Relaxed structures from a DFT study of gaseous SnMeI; name: iodo(methyl)tin

They can include metastable forms and fragments. An ion may have rearranged or come apart. Learned potentials proposed many of the starting structures.

The neutral form of SnMeI (1 C, 3 H, 1 I and 1 Sn atoms, singlet), relaxed in ωB97X-D3(BJ):
6
pbc="F F F"
Sn 0.774 0.382 1.425
C -0.11 0.459 -0.553
H -1.175 0.219 -0.483
H 0.355 -0.301 -1.187
H 0.01 1.44 -1.016
I 0.145 -2.199 1.815

The cation of SnMeI (1 C, 3 H, 1 I and 1 Sn atoms, charge +1, doublet), relaxed in ωB97X-D3(BJ):
6
pbc="F F F"
Sn 0.774 0.54 1.132
C -0.27 0.286 -0.755
H -1.272 -0.045 -0.475
H 0.285 -0.497 -1.277
H -0.274 1.229 -1.296
I 0.757 -1.513 2.671

The anion of SnMeI (1 C, 3 H, 1 I and 1 Sn atoms, charge -1, doublet), relaxed in ωB97X-D3(BJ):
6
pbc="F F F"
Sn 0.823 0.439 1.448
C -0.115 0.456 -0.565
H -1.182 0.227 -0.494
H 0.355 -0.288 -1.214
H 0.005 1.447 -1.018
I 0.113 -2.281 1.844
